Relaxed crystal structures

ScPt2 (Fd-3m), relaxed in r2SCAN:
{"group": "Fd-3m", "origin": 2, "cell": {"a": 7.469}, "sites": [["Sc", "8a", 0.125, 0.125, 0.125], ["Pt", "16d", 0.5, 0.5, 0.5]]}

LuOs2 (Fd-3m), relaxed in r2SCAN:
{"group": "Fd-3m", "origin": 2, "cell": {"a": 7.462}, "sites": [["Lu", "8a", 0.125, 0.125, 0.125], ["Os", "16d", 0.5, 0.5, 0.5]]}

MgIr2 (Fd-3m), relaxed in r2SCAN:
{"group": "Fd-3m", "origin": 2, "cell": {"a": 7.32}, "sites": [["Mg", "8a", 0.125, 0.125, 0.125], ["Ir", "16d", 0.5, 0.5, 0.5]]}

CeIr2 (Fd-3m), relaxed in r2SCAN:
{"group": "Fd-3m", "origin": 2, "cell": {"a": 7.583}, "sites": [["Ce", "8a", 0.125, 0.125, 0.125], ["Ir", "16d", 0.5, 0.5, 0.5]]}

ScRe2 (Fd-3m), relaxed in r2SCAN:
{"group": "Fd-3m", "origin": 2, "cell": {"a": 7.442}, "sites": [["Sc", "8a", 0.125, 0.125, 0.125], ["Re", "16d", 0.5, 0.5, 0.5]]}

LiPt2 (Fd-3m), relaxed in LDA:
{"group": "Fd-3m", "origin": 2, "cell": {"a": 7.292}, "sites": [["Li", "8a", 0.125, 0.125, 0.125], ["Pt", "16d", 0.5, 0.5, 0.5]]}

LuRe2 (Fd-3m), relaxed in r2SCAN:
{"group": "Fd-3m", "origin": 2, "cell": {"a": 7.551}, "sites": [["Lu", "8a", 0.125, 0.125, 0.125], ["Re", "16d", 0.5, 0.5, 0.5]]}
